Relaxed structures from a DFT study of an adlayer of hfac on Ru(0001)

They can include metastable forms and reference structures, such as a clean host or a free molecule. Learned potentials proposed many of the starting structures, and made any amorphous part.

A slab (C30F36H6O12Ru100), relaxed in rev-vdW-DF2 with the first 50 atoms held:
184
Lattice="13.5531 0 0 -6.7765 11.7373 0 0 0 27.5" pbc="T T F"
Ru 0 1.565 6
Ru 2.711 1.565 6
Ru 5.421 1.565 6
Ru 8.132 1.565 6
Ru 10.842 1.565 6
Ru -1.355 3.912 6
Ru 1.355 3.912 6
Ru 4.066 3.912 6
Ru 6.777 3.912 6
Ru 9.487 3.912 6
Ru -2.711 6.26 6
Ru 0 6.26 6
Ru 2.711 6.26 6
Ru 5.421 6.26 6
Ru 8.132 6.26 6
Ru -4.066 8.607 6
Ru -1.355 8.607 6
Ru 1.355 8.607 6
Ru 4.066 8.607 6
Ru 6.776 8.607 6
Ru -5.421 10.955 6
Ru -2.711 10.955 6
Ru 0 10.955 6
Ru 2.711 10.955 6
Ru 5.421 10.955 6
Ru 1.355 0.782 8.138
Ru 4.066 0.782 8.138
Ru 6.777 0.782 8.138
Ru 9.487 0.782 8.138
Ru 12.198 0.782 8.138
Ru 0 3.13 8.138
Ru 2.711 3.13 8.138
Ru 5.421 3.13 8.138
Ru 8.132 3.13 8.138
Ru 10.843 3.13 8.138
Ru -1.355 5.477 8.138
Ru 1.355 5.477 8.138
Ru 4.066 5.477 8.138
Ru 6.777 5.477 8.138
Ru 9.487 5.477 8.138
Ru -2.711 7.825 8.138
Ru 0 7.825 8.138
Ru 2.711 7.825 8.138
Ru 5.421 7.825 8.138
Ru 8.132 7.825 8.138
Ru -4.066 10.172 8.138
Ru -1.355 10.172 8.138
Ru 1.355 10.172 8.138
Ru 4.066 10.172 8.138
Ru 6.777 10.172 8.138
Ru 0.014 1.579 10.225
Ru 10.824 1.584 10.242
Ru 2.707 1.571 10.265
Ru 5.431 1.567 10.254
Ru 8.122 1.588 10.279
Ru -1.361 3.906 10.275
Ru 1.361 3.92 10.267
Ru 4.078 3.912 10.273
Ru 6.776 3.913 10.284
Ru 9.504 3.915 10.312
Ru -2.711 6.263 10.291
Ru -0.005 6.267 10.293
Ru 2.716 6.268 10.294
Ru 5.413 6.26 10.303
Ru 8.129 6.263 10.277
Ru -4.072 8.598 10.269
Ru -1.344 8.604 10.3
Ru 1.363 8.585 10.309
Ru 4.053 8.603 10.313
Ru 6.777 8.596 10.284
Ru -2.714 10.949 10.276
Ru 5.427 10.931 10.254
Ru -5.426 10.956 10.266
Ru 0.004 10.961 10.29
Ru 2.705 10.957 10.261
Ru 9.507 0.75 12.301
Ru 1.35 0.773 12.29
Ru 4.036 0.772 12.279
Ru 12.223 0.765 12.251
Ru -0.003 3.126 12.314
Ru 5.438 3.087 12.346
Ru 2.718 3.154 12.316
Ru -1.367 5.482 12.328
Ru 1.337 5.481 12.316
Ru 6.765 5.481 12.328
Ru 9.482 5.494 12.33
Ru 5.415 7.832 12.335
Ru 8.12 7.844 12.34
Ru -4.08 10.179 12.3
Ru -1.373 10.192 12.306
Ru 6.777 10.189 12.32
Ru 4.045 10.253 12.34
Ru 8.146 3.164 12.368
Ru 4.066 5.404 12.36
Ru 2.728 7.763 12.43
Ru -2.682 7.856 12.367
Ru -0.029 7.85 12.438
Ru 1.362 10.122 12.351
Ru 6.813 0.754 12.473
Ru 10.88 3.15 12.485
O 3.628 11.645 14.029
O 3.098 4.28 14.122
C 11.551 0.706 14.238
C 5.882 1.231 14.337
O 5.356 2.467 14.297
O -0.254 3.266 14.285
O 8.133 8.448 14.293
C 11.141 2.112 14.436
O 1.398 9.921 14.404
O 8.146 3.229 14.519
O 2.625 7.221 14.504
O -2.557 7.977 14.454
C 7.329 1.001 14.563
C -1.552 3.23 14.566
F 3.709 0.371 14.65
F 9.183 5.937 14.717
F 5.392 7.843 14.724
C -0.178 8.158 14.678
F -1.431 10.671 14.809
F 1.959 2.095 14.892
F 7.008 5.799 14.884
H 10.204 2.22 14.975
H 0.315 7.19 15.011
F 6.218 10.673 14.962
H 7.561 0.083 15.094
C 4.989 0.251 15.085
C 7.943 2.168 15.143
F -1.613 5.508 15.156
C -1.571 8.086 15.202
C 0.724 9.241 15.195
F 4.001 9.478 15.194
C 12.406 0.122 15.354
C 3.383 3.915 15.373
H 4.903 5.268 15.43
C 8.112 6.373 15.482
C 8.089 7.893 15.467
C -1.895 4.25 15.636
C 3.226 7.357 15.645
C 4.418 8.287 15.636
F -0.165 0.95 15.724
C 2.468 2.82 15.922
O -4.84 10.72 15.946
F 10.373 4.228 16.017
C 4.387 4.535 16.053
F 4.996 0.383 16.397
O 0.759 5.936 16.397
F 4.9 11.585 16.46
F 1.436 3.318 16.616
F 3.126 1.969 16.717
C 8.197 2.153 16.686
F -1.158 4.043 16.732
F 8.238 5.849 16.683
C -1.99 8.057 16.706
C 8.064 8.543 16.671
C 0.965 9.763 16.682
F 1.955 10.675 16.662
F 5.051 8.448 16.793
C -5.237 9.955 16.816
C 2.877 6.875 16.885
F -2.901 7.09 16.92
F 9.467 1.768 16.966
F -2.552 9.242 17.032
F -0.152 10.367 17.131
F 7.989 3.364 17.212
C 1.654 6.209 17.196
F 7.377 1.279 17.288
C 4.921 4.614 17.41
F -0.967 7.83 17.526
H 7.929 7.947 17.573
F 1.309 8.842 17.582
O 5.69 5.532 17.677
H 3.546 7.115 17.706
F 5.203 2.416 18.317
C -5.46 10.504 18.259
F 1.634 0.062 18.352
C 4.626 3.615 18.577
F 6.789 10.354 18.612
C 1.412 5.898 18.717
F 3.307 3.415 18.779
F 0.797 4.72 18.884
F -4.713 9.813 19.159
F 0.632 6.852 19.279
F 2.575 5.889 19.416
F 5.15 4.08 19.717

A slab (C30F36H6O12Ru100), relaxed in rev-vdW-DF2 with the first 50 atoms held:
184
Lattice="13.5531 0 0 -6.7765 11.7373 0 0 0 27.5" pbc="T T F"
Ru 0 1.565 6
Ru 2.711 1.565 6
Ru 5.421 1.565 6
Ru 8.132 1.565 6
Ru 10.842 1.565 6
Ru -1.355 3.912 6
Ru 1.355 3.912 6
Ru 4.066 3.912 6
Ru 6.777 3.912 6
Ru 9.487 3.912 6
Ru -2.711 6.26 6
Ru 0 6.26 6
Ru 2.711 6.26 6
Ru 5.421 6.26 6
Ru 8.132 6.26 6
Ru -4.066 8.607 6
Ru -1.355 8.607 6
Ru 1.355 8.607 6
Ru 4.066 8.607 6
Ru 6.776 8.607 6
Ru -5.421 10.955 6
Ru -2.711 10.955 6
Ru 0 10.955 6
Ru 2.711 10.955 6
Ru 5.421 10.955 6
Ru 1.355 0.782 8.138
Ru 4.066 0.782 8.138
Ru 6.777 0.782 8.138
Ru 9.487 0.782 8.138
Ru 12.198 0.782 8.138
Ru 0 3.13 8.138
Ru 2.711 3.13 8.138
Ru 5.421 3.13 8.138
Ru 8.132 3.13 8.138
Ru 10.843 3.13 8.138
Ru -1.355 5.477 8.138
Ru 1.355 5.477 8.138
Ru 4.066 5.477 8.138
Ru 6.777 5.477 8.138
Ru 9.487 5.477 8.138
Ru -2.711 7.825 8.138
Ru 0 7.825 8.138
Ru 2.711 7.825 8.138
Ru 5.421 7.825 8.138
Ru 8.132 7.825 8.138
Ru -4.066 10.172 8.138
Ru -1.355 10.172 8.138
Ru 1.355 10.172 8.138
Ru 4.066 10.172 8.138
Ru 6.777 10.172 8.138
Ru 0.014 1.575 10.236
Ru 10.828 1.58 10.243
Ru 5.428 10.934 10.246
Ru 2.705 10.956 10.243
Ru 2.713 1.579 10.286
Ru 5.426 1.568 10.265
Ru 8.113 1.58 10.268
Ru -1.358 3.905 10.276
Ru 1.373 3.912 10.284
Ru 4.074 3.906 10.311
Ru 6.772 3.909 10.293
Ru 9.506 3.911 10.308
Ru -2.717 6.258 10.301
Ru -0.003 6.257 10.285
Ru 2.711 6.255 10.274
Ru 5.422 6.25 10.296
Ru 8.127 6.257 10.26
Ru -4.056 8.613 10.283
Ru -1.342 8.607 10.286
Ru 1.364 8.588 10.284
Ru 4.061 8.605 10.286
Ru 6.773 8.612 10.27
Ru -2.721 10.947 10.287
Ru -5.42 10.954 10.285
Ru -0.007 10.957 10.28
Ru 9.5 0.737 12.275
Ru 12.207 0.744 12.267
Ru 1.345 0.784 12.311
Ru 4.051 0.767 12.292
Ru 0 3.115 12.305
Ru -1.367 5.476 12.326
Ru 1.355 5.484 12.321
Ru 4.071 5.478 12.341
Ru 9.434 5.492 12.35
Ru 2.734 7.753 12.346
Ru 5.438 7.845 12.314
Ru 8.112 7.851 12.31
Ru 1.354 10.117 12.32
Ru -1.372 10.181 12.308
Ru 4.043 10.235 12.32
Ru 6.756 10.194 12.309
Ru 2.72 3.133 12.405
Ru 5.443 3.088 12.377
Ru 8.151 3.117 12.354
Ru 6.798 5.488 12.353
Ru -2.63 7.847 12.369
Ru 0.017 7.821 12.399
Ru -4.113 10.153 12.4
Ru 6.804 0.731 12.473
Ru 10.886 3.117 12.464
H -4.37 7.677 13.828
O 3.529 11.606 14.001
O 8.184 5.539 14.201
O 2.98 6.608 14.233
C 11.465 0.636 14.26
O 5.462 2.471 14.323
O -0.24 3.131 14.275
O 1.373 9.922 14.349
C 5.92 1.211 14.356
C 11.112 2.062 14.425
O 2.831 3.507 14.435
O 8.22 3.075 14.505
C -1.554 3.165 14.479
O -2.38 7.954 14.466
O -4.479 10.021 14.546
C 7.346 0.894 14.567
C 8.359 7.81 14.632
C 0.014 7.978 14.63
F 3.732 0.443 14.705
F -1.369 5.468 14.837
F 5.524 7.889 14.776
F 1.414 1.293 14.892
H 10.173 2.249 14.931
F 3.733 9.122 14.929
F -1.461 10.671 14.884
F 6.268 10.706 14.938
C 7.987 6.521 15.02
H 0.534 7.053 15.007
C 5.014 0.265 15.124
C 8.021 2.022 15.133
C 0.819 9.136 15.132
H 0.754 11.701 15.093
C -1.371 7.905 15.184
C -4.949 9.072 15.239
C -1.941 4.314 15.377
C 3.442 6.875 15.44
C 5.415 11.698 15.418
F 10.294 4.53 15.455
C 4.353 8.078 15.515
C 2.945 2.976 15.621
C 1.882 1.965 16.003
H 4.599 4.1 16.07
F 6.593 4.967 16.081
O 1.008 5.364 16.088
F 12.909 0.8 16.159
C 7.38 6.026 16.346
F 4.573 11.086 16.268
F 5.038 0.422 16.441
C 3.907 3.387 16.514
F 0.865 2.597 16.605
F -1.469 4.175 16.616
C 3.113 6.311 16.64
C 1.111 9.533 16.622
C 8.375 1.963 16.655
C -1.733 7.683 16.683
F 4.703 8.448 16.738
F 2.034 10.501 16.665
F 2.328 1.018 16.833
F 9.549 1.296 16.828
F -2.7 6.756 16.792
C -5.103 9.354 16.764
C 1.887 5.606 16.906
F 6.627 6.937 16.983
F 7.186 9.691 17.093
F -4.296 10.35 17.132
F 8.514 3.172 17.183
F 8.362 5.652 17.179
F -2.205 8.832 17.201
F -0.003 10.011 17.212
F 7.426 1.288 17.326
F 1.572 8.504 17.344
F -0.687 7.277 17.409
H 3.699 6.619 17.504
F 8.774 8.264 17.485
C 4.403 3.011 17.843
O 5.534 3.363 18.157
C 1.616 5.365 18.434
F 0.64 4.48 18.636
F 4.001 0.89 18.898
C 3.669 2.204 18.98
F 2.324 2.299 18.979
F 1.255 6.53 19.029
F 2.743 4.954 19.069
F 4.099 2.651 20.171

A slab (C35F42H7O14Ru100), relaxed in rev-vdW-DF2 with the first 50 atoms held:
198
Lattice="13.5531 0 0 -6.7765 11.7373 0 0 0 27.5" pbc="T T F"
Ru 0 1.565 6
Ru 2.711 1.565 6
Ru 5.421 1.565 6
Ru 8.132 1.565 6
Ru 10.842 1.565 6
Ru -1.355 3.912 6
Ru 1.355 3.912 6
Ru 4.066 3.912 6
Ru 6.777 3.912 6
Ru 9.487 3.912 6
Ru -2.711 6.26 6
Ru 0 6.26 6
Ru 2.711 6.26 6
Ru 5.421 6.26 6
Ru 8.132 6.26 6
Ru -4.066 8.607 6
Ru -1.355 8.607 6
Ru 1.355 8.607 6
Ru 4.066 8.607 6
Ru 6.776 8.607 6
Ru -5.421 10.955 6
Ru -2.711 10.955 6
Ru 0 10.955 6
Ru 2.711 10.955 6
Ru 5.421 10.955 6
Ru 1.355 0.782 8.138
Ru 4.066 0.782 8.138
Ru 6.777 0.782 8.138
Ru 9.487 0.782 8.138
Ru 12.198 0.782 8.138
Ru 0 3.13 8.138
Ru 2.711 3.13 8.138
Ru 5.421 3.13 8.138
Ru 8.132 3.13 8.138
Ru 10.843 3.13 8.138
Ru -1.355 5.477 8.138
Ru 1.355 5.477 8.138
Ru 4.066 5.477 8.138
Ru 6.777 5.477 8.138
Ru 9.487 5.477 8.138
Ru -2.711 7.825 8.138
Ru 0 7.825 8.138
Ru 2.711 7.825 8.138
Ru 5.421 7.825 8.138
Ru 8.132 7.825 8.138
Ru -4.066 10.172 8.138
Ru -1.355 10.172 8.138
Ru 1.355 10.172 8.138
Ru 4.066 10.172 8.138
Ru 6.777 10.172 8.138
Ru 4.064 3.901 10.249
Ru 0.007 1.564 10.272
Ru 2.708 1.569 10.276
Ru 5.423 1.559 10.263
Ru 8.138 1.568 10.284
Ru 10.839 1.565 10.25
Ru -1.351 3.907 10.27
Ru 1.351 3.922 10.271
Ru 6.802 3.918 10.29
Ru 9.478 3.928 10.299
Ru 2.697 6.246 10.304
Ru -2.73 6.259 10.289
Ru 0.013 6.279 10.301
Ru 5.42 6.252 10.287
Ru 8.139 6.262 10.315
Ru -4.073 8.59 10.271
Ru -1.348 8.61 10.301
Ru 1.347 8.585 10.308
Ru 4.056 8.608 10.294
Ru 6.768 8.603 10.266
Ru 0.001 10.937 10.279
Ru -5.434 10.953 10.251
Ru -2.685 10.955 10.263
Ru 2.711 10.95 10.285
Ru 5.41 10.954 10.267
Ru -4.055 10.185 12.246
Ru 1.332 0.768 12.297
Ru 4.067 0.785 12.283
Ru 6.798 0.771 12.285
Ru 9.535 0.792 12.307
Ru 12.184 0.815 12.326
Ru 0.011 3.121 12.293
Ru 5.45 3.109 12.266
Ru 10.862 3.117 12.284
Ru 4.056 5.391 12.32
Ru -1.353 5.471 12.275
Ru -2.738 7.831 12.314
Ru 1.365 10.154 12.31
Ru 6.79 10.201 12.327
Ru 2.661 3.08 12.448
Ru 8.156 3.104 12.382
Ru 1.314 5.465 12.401
Ru 6.766 5.498 12.375
Ru 9.515 5.463 12.427
Ru -0.048 7.849 12.43
Ru 2.727 7.789 12.389
Ru 5.373 7.758 12.357
Ru 8.077 7.914 12.385
Ru -1.343 10.222 12.368
Ru 4.074 10.17 12.366
O 10.884 1.303 14.075
C 3.537 3.51 14.307
O 3.997 4.774 14.277
O 7.647 8.524 14.315
C 7.186 9.88 14.398
O 3.882 10.295 14.374
O -1.523 10.586 14.394
O 8.24 2.932 14.507
O 9.491 5.257 14.494
F -1.485 5.825 14.466
O 6.927 5.776 14.488
C 5.221 7.422 14.517
O 2.852 7.47 14.503
O -0.21 7.96 14.475
F -3.987 10.238 14.458
F 7.516 0.474 14.584
F 5.736 2.712 14.592
C 2.123 3.139 14.56
F 1.536 0.256 14.739
F 4.112 1.221 14.665
F -1.618 3.695 14.705
F -2.889 7.859 14.657
H 5.309 8.505 14.732
F 1.185 10.078 14.653
O 1.125 5.262 14.816
H 2.045 2.168 15.04
C 4.445 2.526 15.007
C -5.189 10.644 15
C 6.422 6.75 15.075
C 3.912 7.136 15.076
F -0.366 1.641 15.241
C 1.462 4.185 15.312
C 10.847 1.5 15.366
C -1.927 4.857 15.366
C 6.09 10.169 15.376
C 4.738 10.3 15.36
C 0.551 11.062 15.384
C -0.929 10.9 15.519
C 10.146 4.981 15.581
C 8.585 2.557 15.658
C -0.685 8.122 15.67
C -2.222 8.075 15.877
C 9.773 1.94 16.092
C 12.189 1.53 16.153
F 4.428 2.567 16.322
F 8.436 7.193 16.284
F -5.021 10.538 16.321
F -1.156 4.981 16.404
C 7.108 7.108 16.45
F -2.844 9.107 16.41
H 6.47 10.252 16.385
C 3.817 6.579 16.531
F 1.228 11.232 16.477
H -2.692 11.337 16.511
F 4.504 5.423 16.63
H 1.176 8.139 16.615
F 3.032 9.326 16.628
F 6.786 3.823 16.655
F -2.515 7.033 16.656
C -1.619 11.239 16.66
F 6.726 1.669 16.824
C 7.551 2.737 16.813
C 9.583 4.874 16.834
H 8.52 5.057 16.844
C 0.109 8.199 16.795
C 4.04 10.223 16.759
F -1.388 2.61 16.944
C 1.476 3.872 16.901
F 2.539 6.402 16.876
F 12.523 0.53 16.985
F 6.708 8.262 16.984
F 1.106 2.584 17.098
H 9.914 1.941 17.17
F 3.472 11.354 17.216
F 2.735 3.947 17.357
F 6.853 6.159 17.37
F 4.37 7.399 17.435
F 0.735 4.666 17.656
F 4.862 9.825 17.741
F 8.118 2.776 18.034
C -1.223 11.334 18.062
C 10.184 4.838 18.181
C -0.342 8.286 18.182
O -2.334 4.322 18.547
O -1.487 8.434 18.58
O -0.143 11.12 18.582
F 3.955 1.276 18.688
F -3.493 10.934 18.793
F 9.172 6.896 18.943
C 4.357 0.004 18.988
F 1.915 8.765 18.958
C 9.353 5.598 19.288
C 0.767 8.118 19.273
F 1.069 6.796 19.397
F 8.129 5.043 19.468
F -2.08 11.701 20.271
F 10.002 5.561 20.452
F 0.343 8.563 20.455

A slab (C35F42H7O14Ru100), relaxed in rev-vdW-DF2 with the first 50 atoms held:
198
Lattice="13.5531 0 0 -6.7765 11.7373 0 0 0 27.5" pbc="T T F"
Ru 0 1.565 6
Ru 2.711 1.565 6
Ru 5.421 1.565 6
Ru 8.132 1.565 6
Ru 10.842 1.565 6
Ru -1.355 3.912 6
Ru 1.355 3.912 6
Ru 4.066 3.912 6
Ru 6.777 3.912 6
Ru 9.487 3.912 6
Ru -2.711 6.26 6
Ru 0 6.26 6
Ru 2.711 6.26 6
Ru 5.421 6.26 6
Ru 8.132 6.26 6
Ru -4.066 8.607 6
Ru -1.355 8.607 6
Ru 1.355 8.607 6
Ru 4.066 8.607 6
Ru 6.776 8.607 6
Ru -5.421 10.955 6
Ru -2.711 10.955 6
Ru 0 10.955 6
Ru 2.711 10.955 6
Ru 5.421 10.955 6
Ru 1.355 0.782 8.138
Ru 4.066 0.782 8.138
Ru 6.777 0.782 8.138
Ru 9.487 0.782 8.138
Ru 12.198 0.782 8.138
Ru 0 3.13 8.138
Ru 2.711 3.13 8.138
Ru 5.421 3.13 8.138
Ru 8.132 3.13 8.138
Ru 10.843 3.13 8.138
Ru -1.355 5.477 8.138
Ru 1.355 5.477 8.138
Ru 4.066 5.477 8.138
Ru 6.777 5.477 8.138
Ru 9.487 5.477 8.138
Ru -2.711 7.825 8.138
Ru 0 7.825 8.138
Ru 2.711 7.825 8.138
Ru 5.421 7.825 8.138
Ru 8.132 7.825 8.138
Ru -4.066 10.172 8.138
Ru -1.355 10.172 8.138
Ru 1.355 10.172 8.138
Ru 4.066 10.172 8.138
Ru 6.777 10.172 8.138
Ru 9.485 3.919 10.237
Ru 0.006 1.571 10.271
Ru 2.711 1.558 10.287
Ru 5.415 1.564 10.267
Ru 8.133 1.569 10.283
Ru 10.835 1.557 10.275
Ru -1.343 3.905 10.272
Ru 1.364 3.91 10.286
Ru 4.069 3.912 10.258
Ru 6.782 3.923 10.28
Ru -2.721 6.273 10.291
Ru 0.005 6.264 10.302
Ru 2.697 6.252 10.3
Ru 5.417 6.267 10.288
Ru 8.135 6.271 10.291
Ru -4.058 8.605 10.294
Ru -1.365 8.602 10.29
Ru 1.351 8.596 10.29
Ru 4.069 8.609 10.295
Ru 6.771 8.605 10.309
Ru -5.44 10.941 10.291
Ru -2.708 10.944 10.266
Ru 5.432 10.934 10.292
Ru 0.003 10.95 10.265
Ru 2.712 10.961 10.285
Ru 1.34 0.775 12.305
Ru 4.082 0.763 12.298
Ru 6.769 0.794 12.297
Ru 12.187 0.799 12.29
Ru -0.005 3.117 12.297
Ru 5.445 3.107 12.291
Ru 10.809 3.147 12.286
Ru 8.146 3.153 12.314
Ru 4.057 5.434 12.332
Ru 9.48 5.444 12.323
Ru -1.355 5.46 12.302
Ru 0.008 7.83 12.33
Ru 8.165 7.824 12.33
Ru 2.725 7.852 12.348
Ru -4.068 10.182 12.306
Ru -1.341 10.203 12.331
Ru 1.355 10.182 12.304
Ru 4.071 10.187 12.322
Ru 9.455 0.8 12.372
Ru 2.744 3.054 12.443
Ru 1.32 5.442 12.404
Ru 6.771 5.522 12.371
Ru -2.703 7.831 12.401
Ru 5.365 7.778 12.406
Ru 6.784 10.145 12.43
O 9.585 3.916 14.013
C 3.82 3.571 14.331
O 4.086 4.879 14.286
O -1.461 10.756 14.301
O -2.24 7.865 14.404
O 2.836 8.097 14.42
F 11.795 0.938 14.527
O 9.011 1.024 14.453
O 6.792 5.763 14.481
H 5.505 8.299 14.469
F 1.072 0.624 14.627
C 2.452 3.055 14.556
O 1.032 4.967 14.603
F -1.815 5.361 14.618
O 6.697 9.908 14.591
C 5.013 7.308 14.714
F 1.168 10.405 14.653
F 6.129 3.025 14.76
F 8.724 7.958 14.816
F 0.189 8.471 14.802
F 4.226 10.636 14.803
F -4.153 10.785 14.76
F -1.288 3.294 15.026
H 2.491 2.099 15.068
C 3.655 7.46 15.147
F 4.624 1.478 15.164
C 4.843 2.81 15.2
C 1.511 3.96 15.157
C 5.964 6.339 15.228
C 9.993 3.874 15.304
C 11.028 0.146 15.378
C -2.116 4.282 15.449
C -5.204 11.342 15.448
C 9.602 0.624 15.536
C 0.284 9.666 15.455
C -1.049 10.396 15.492
C -2.571 7.695 15.655
C 7.229 10.371 15.684
C -4.057 7.69 15.944
H 8.209 3.234 16.2
F 1.575 6.967 16.165
F 9.138 6.455 16.334
C 9.259 3.486 16.363
C 2.889 6.85 16.404
H -2.584 11.413 16.402
F 11.728 0.132 16.495
F 2.082 0.223 16.505
F 4.806 3.218 16.468
F 3.131 5.523 16.532
H -0.662 7.265 16.453
F 0.894 9.49 16.604
C -1.751 10.755 16.613
F 0.344 2.53 16.707
C 1.188 3.593 16.655
F -1.763 4.66 16.66
C 6.251 6.093 16.749
C -1.708 7.425 16.694
C 9.169 0.451 16.828
F -4.42 8.609 16.833
O 6.884 1.15 16.95
F 6.999 4.993 16.876
O 4.787 9.175 16.907
C 6.933 10.172 17.01
F 6.944 7.168 17.199
F 2.315 3.197 17.281
F 0.663 4.609 17.324
H 9.928 0.092 17.52
C 7.904 0.695 17.454
C 5.757 9.557 17.549
F 5.205 5.962 17.557
F 3.129 7.433 17.569
C 9.807 3.306 17.743
H -5.932 10.609 17.729
O 10.831 2.704 17.98
C -1.614 10.408 18.012
C -2.061 7.264 18.111
O -0.886 9.568 18.514
F 3.989 0.708 18.629
F 0.322 6.953 18.622
O -3.149 7.42 18.635
F 8.869 5.23 18.807
F -3.864 10.546 18.793
F 7.719 3.371 18.925
C 8.975 3.893 18.932
C -2.639 11.134 18.948
C 7.953 0.314 18.978
C -0.937 6.756 19.076
C 5.67 9.54 19.105
F 1.462 10.738 19.127
F -1.111 5.41 19.235
F 4.838 8.587 19.538
F 5.192 10.747 19.518
F 6.798 0.589 19.591
F 8.944 0.997 19.604
F 6.878 9.353 19.678
F 9.553 3.621 20.099
F -2.299 11.034 20.228
F -1.048 7.321 20.279

A slab (C35F42H7O14Ru100), relaxed in rev-vdW-DF2 with the first 50 atoms held:
198
Lattice="13.5531 0 0 -6.7765 11.7373 0 0 0 27.5" pbc="T T F"
Ru 0 1.565 6
Ru 2.711 1.565 6
Ru 5.421 1.565 6
Ru 8.132 1.565 6
Ru 10.842 1.565 6
Ru -1.355 3.912 6
Ru 1.355 3.912 6
Ru 4.066 3.912 6
Ru 6.777 3.912 6
Ru 9.487 3.912 6
Ru -2.711 6.26 6
Ru 0 6.26 6
Ru 2.711 6.26 6
Ru 5.421 6.26 6
Ru 8.132 6.26 6
Ru -4.066 8.607 6
Ru -1.355 8.607 6
Ru 1.355 8.607 6
Ru 4.066 8.607 6
Ru 6.776 8.607 6
Ru -5.421 10.955 6
Ru -2.711 10.955 6
Ru 0 10.955 6
Ru 2.711 10.955 6
Ru 5.421 10.955 6
Ru 1.355 0.782 8.138
Ru 4.066 0.782 8.138
Ru 6.777 0.782 8.138
Ru 9.487 0.782 8.138
Ru 12.198 0.782 8.138
Ru 0 3.13 8.138
Ru 2.711 3.13 8.138
Ru 5.421 3.13 8.138
Ru 8.132 3.13 8.138
Ru 10.843 3.13 8.138
Ru -1.355 5.477 8.138
Ru 1.355 5.477 8.138
Ru 4.066 5.477 8.138
Ru 6.777 5.477 8.138
Ru 9.487 5.477 8.138
Ru -2.711 7.825 8.138
Ru 0 7.825 8.138
Ru 2.711 7.825 8.138
Ru 5.421 7.825 8.138
Ru 8.132 7.825 8.138
Ru -4.066 10.172 8.138
Ru -1.355 10.172 8.138
Ru 1.355 10.172 8.138
Ru 4.066 10.172 8.138
Ru 6.777 10.172 8.138
Ru 0.003 1.569 10.278
Ru 2.708 1.577 10.287
Ru 5.422 1.554 10.267
Ru 8.129 1.57 10.279
Ru 10.842 1.569 10.29
Ru -1.361 3.9 10.286
Ru 1.355 3.916 10.291
Ru 4.062 3.904 10.256
Ru 6.797 3.917 10.278
Ru 9.496 3.923 10.306
Ru 2.697 6.245 10.286
Ru -2.732 6.252 10.291
Ru 0.004 6.277 10.295
Ru 5.417 6.261 10.274
Ru 8.142 6.252 10.294
Ru -4.072 8.604 10.267
Ru -1.353 8.603 10.283
Ru 1.342 8.597 10.283
Ru 4.065 8.617 10.265
Ru 6.782 8.614 10.277
Ru 5.428 10.939 10.283
Ru -5.44 10.953 10.282
Ru -2.714 10.967 10.268
Ru 0.005 10.958 10.276
Ru 2.707 10.955 10.28
Ru 1.356 0.782 12.311
Ru 4.059 0.791 12.301
Ru 9.483 0.761 12.311
Ru 12.189 0.757 12.314
Ru 0 3.115 12.31
Ru 5.455 3.113 12.274
Ru 8.136 3.136 12.325
Ru 4.058 5.443 12.311
Ru -1.364 5.47 12.286
Ru -2.743 7.846 12.304
Ru 2.735 7.85 12.337
Ru 5.391 7.806 12.343
Ru 8.151 7.834 12.305
Ru -4.075 10.175 12.291
Ru -1.386 10.185 12.299
Ru 1.378 10.157 12.308
Ru 4.063 10.182 12.301
Ru 6.788 0.758 12.363
Ru 10.839 3.097 12.39
Ru 1.31 5.484 12.385
Ru 6.761 5.507 12.361
Ru -0.012 7.878 12.394
Ru 6.786 10.162 12.419
Ru 2.686 3.114 12.509
Ru 9.508 5.496 12.461
O 3.938 5.072 14.307
O 6.53 0.557 14.369
O 10.343 2.945 14.407
C 3.584 3.778 14.368
F -1.355 6.024 14.413
O 2.847 7.789 14.426
O 0.184 8.312 14.414
F 5.831 3.081 14.532
O 9.533 5.585 14.534
O 6.783 5.793 14.46
C 5.219 7.625 14.491
C 2.204 3.312 14.608
O 1.092 5.389 14.628
O 6.637 10.106 14.556
F -1.748 10.159 14.632
F 1.712 0.498 14.734
F 11.878 0.532 14.735
F 9.127 0.642 14.733
F -4.204 10.212 14.723
H 5.465 8.688 14.777
F -0.475 2.327 14.858
F -2.635 8.16 14.855
F 4.23 1.612 15.009
C 3.869 7.459 15.046
F 1.838 10.292 14.994
C 4.588 2.928 15.111
C 6.245 6.738 15.058
H 2.169 2.381 15.164
C 1.434 4.359 15.223
C 6.952 0.193 15.542
C 12.052 1.688 15.493
C 10.744 2.441 15.531
C -1.781 9.041 15.49
C -4.969 11.063 15.477
C -1.843 5.571 15.636
C -0.347 8.565 15.585
C 1.636 11.519 15.561
C 10.205 5.514 15.655
C 7.203 10.514 15.654
F -1.255 4.385 15.826
O 7.904 3.066 16.057
F 8.089 7.573 16.216
F 4.749 3.214 16.393
C 6.853 7.052 16.44
O 4.423 10.176 16.42
H 5.143 0.612 16.459
F -1.357 6.423 16.521
C 3.602 6.967 16.499
C 6.135 0.222 16.649
F 2.346 6.525 16.579
F -2.381 9.443 16.584
F -4.287 11.37 16.569
F 12.485 1.326 16.691
C 10.106 2.467 16.746
H 1.424 8.491 16.675
F 2.198 11.551 16.744
C 1.301 4.147 16.794
F 4.433 5.958 16.83
C 0.347 8.543 16.775
C 8.732 2.84 16.935
C 9.684 5.458 16.916
C 6.699 10.595 16.922
F 0.768 2.927 17.037
H 8.613 5.421 16.994
F 6.171 7.96 17.137
F 6.915 5.948 17.196
C 5.301 10.459 17.226
F 2.544 4.111 17.323
F 0.586 5.054 17.435
F 3.727 7.933 17.408
H 10.655 2.128 17.622
H -6.181 10.908 17.717
C -0.462 11.52 18.011
C -0.171 8.36 18.139
C -3.164 5.56 18.209
C 8.259 2.83 18.43
O -2.135 5.007 18.535
O -1.328 8.167 18.47
O 0.399 10.79 18.473
F 7.101 3.49 18.574
F 4.687 1.47 18.663
F -4.123 7.713 18.715
C 4.933 10.731 18.722
F 8.076 1.555 18.848
F -2.645 11.104 18.898
F 3.66 11.112 18.864
C 5.172 0.239 18.982
F 2.048 8.837 19.099
C 9.65 6.481 19.249
F 9.179 3.37 19.26
C 0.886 8.186 19.287
F 5.722 11.704 19.252
F 1.184 6.856 19.374
F 5.137 9.602 19.439
F 8.427 5.972 19.561
F 5.597 0.268 20.244
F -3.201 6.61 20.368
F 0.366 8.568 20.457
